Relaxed structures: In0.375Ga0.625As0.8125P0.1875/In0.4375Al0.5625P on GaAs(001)

Each layer is strained to the substrate's lattice, and an alloy is one quasirandom cell.

A superlattice of the two layers (Al14As20Ga15In19P28), relaxed in r2SCAN:
96
Lattice="7.9917 0 0 0 7.9917 0 0 0 34.5737" pbc="T T T"
Ga 7.981 3.984 0.636
Ga 4.011 0.018 0.693
In 7.975 0 0.702
Ga 4.006 3.979 0.687
As 1.99 3.919 2.073
As 6.001 3.938 2.089
As 2.107 0.08 2.187
As 5.881 0.064 2.223
Ga 2.027 2.031 3.631
Ga 5.963 2.044 3.625
In 2.075 5.962 3.684
In 5.922 5.951 3.712
As 7.986 1.993 5.01
As 4 2.103 5.112
As 0.007 6.018 5.202
P 3.993 5.898 5.314
In 4.029 0.01 6.706
In 0.003 3.961 6.715
Ga 3.998 4.001 6.672
In 7.949 0.053 6.768
As 2.116 3.996 8.216
As 5.879 3.994 8.216
As 2.013 0.002 8.336
P 5.97 0 8.337
Ga 5.952 1.986 9.616
Ga 2.038 2.035 9.651
Ga 2.071 5.959 9.698
Ga 5.923 6.002 9.661
As 7.984 2.097 10.975
As 7.985 5.891 11.019
As 4.003 1.995 11.071
P 4.005 5.995 11.105
In 0.008 0.018 12.519
Ga 4.005 4.012 12.451
Ga 7.984 3.97 12.521
Ga 3.994 7.974 12.457
As 2.035 3.927 13.902
As 5.959 3.919 13.909
As 2.128 0.064 13.996
As 5.87 0.075 13.981
Ga 2.077 2.017 15.438
Ga 5.919 2.012 15.442
In 2.11 5.967 15.518
In 5.892 5.975 15.483
As 0.002 1.999 16.752
As 7.98 5.994 16.949
As 3.997 2.011 17
P 4.022 5.992 17.173
In 7.972 0.05 18.477
In 7.968 3.949 18.476
Al 4.011 4.017 18.456
Al 4.011 7.975 18.469
P 2.107 4.065 19.841
P 5.888 0.024 19.944
P 5.873 3.971 19.92
P 2.098 7.923 19.868
Al 2.041 5.978 21.225
Al 5.949 5.978 21.223
In 2.059 2.013 21.314
Al 5.937 2.013 21.274
P 7.988 5.895 22.482
P 7.875 2.095 22.624
P 3.999 5.992 22.614
P 4.124 1.996 22.779
Al 4.026 4.036 23.998
Al 7.954 4.035 23.978
Al 4.029 7.949 24
In 7.95 7.95 23.99
P 2.002 4 25.242
P 2.103 7.99 25.334
P 5.981 4.112 25.361
P 5.877 7.88 25.455
In 2.06 2.022 26.835
In 5.941 2.021 26.834
In 2.057 5.972 26.835
Al 5.947 5.975 26.834
P 7.887 5.989 28.148
P 0.003 1.998 28.277
P 4.116 5.979 28.353
P 4.002 2.003 28.48
Al 4.029 4.031 29.733
In 7.948 4.039 29.738
Al 4.033 7.948 29.738
In 7.952 7.944 29.733
P 2.104 4.127 31.083
P 2.096 7.856 31.101
P 5.874 4.008 31.213
P 5.891 7.976 31.232
In 2.045 2.006 32.459
Al 5.946 2.009 32.511
Al 2.047 5.979 32.539
Al 5.946 5.979 32.556
P 7.904 2.076 33.82
P 0.004 5.908 33.801
P 3.993 5.995 33.948
P 4.083 1.995 33.952
